Relaxed surfaces of Zr2Mg3Bi3 (P63/mcm)

Miller indices refer to the conventional cell with roughly a = 8.6 Å, c = 5.9 Å. A slab's termination, or an adsorbate's site, needn't be the most stable one. Unless it was free, the lattice is the bulk crystal's, which may come from another functional.

A (10-10) slab (12 Bi, 12 Mg and 8 Zr atoms), relaxed in r2SCAN+rVV10:
32
Lattice="6.0477 0 0 0 8.781 0 0 0 30.2091" pbc="T T F"
Mg 1.512 4.037 7.706
Bi 4.536 4.749 7.669
Mg 4.536 7.013 9.576
Mg 1.512 1.164 9.737
Bi 4.536 1.115 9.934
Bi 1.512 6.907 9.953
Zr 3.065 3.924 10.245
Zr 6.006 3.924 10.245
Bi 4.536 5.739 12.325
Zr 0 8.526 12.474
Zr 3.024 8.526 12.474
Bi 1.512 2.579 12.592
Mg 4.536 2.662 12.666
Mg 1.512 5.625 12.667
Mg 4.536 7.097 14.931
Bi 1.512 7.487 15.024
Bi 4.536 1.294 15.185
Mg 1.512 1.684 15.278
Mg 4.536 3.156 17.542
Mg 1.512 6.119 17.543
Bi 4.536 6.202 17.618
Zr 0 0.255 17.735
Zr 3.023 0.255 17.735
Bi 1.512 3.042 17.884
Zr 0.042 4.857 19.964
Zr 2.982 4.857 19.964
Bi 4.536 1.874 20.256
Bi 1.512 7.666 20.275
Mg 4.536 7.617 20.472
Mg 1.512 1.768 20.633
Bi 1.512 4.032 22.541
Mg 4.536 4.744 22.503

A (10-10) slab (12 Bi, 12 Mg and 8 Zr atoms), relaxed in r2SCAN+rVV10 with the first 10 atoms held:
32
Lattice="6.0477 0 0 0 8.781 0 0 0 27.8179" pbc="T T F"
Bi 1.512 2.866 12.464
Bi 4.536 5.915 12.464
Zr 0 0 12.57
Zr 3.024 0 12.57
Mg 4.536 3.01 12.713
Mg 1.512 5.771 12.713
Bi 4.536 1.341 15.105
Mg 1.512 1.629 15.105
Mg 4.536 7.152 15.105
Bi 1.512 7.44 15.105
Bi 1.512 3.028 7.52
Bi 4.536 5.753 7.52
Mg 4.536 2.844 7.59
Mg 1.512 5.937 7.59
Mg 1.512 1.374 9.851
Mg 4.536 7.407 9.851
Zr 0 4.39 10.143
Zr 3.024 4.39 10.143
Bi 4.536 1.5 10.178
Bi 1.512 7.281 10.178
Mg 4.536 2.861 17.599
Mg 1.512 5.92 17.599
Zr 0 0 17.735
Zr 3.024 0 17.735
Bi 1.512 2.81 17.676
Bi 4.536 5.971 17.676
Zr 0 4.39 19.872
Zr 3.024 4.39 19.872
Bi 4.536 1.509 20.36
Bi 1.512 7.272 20.36
Mg 1.512 1.59 20.516
Mg 4.536 7.191 20.516
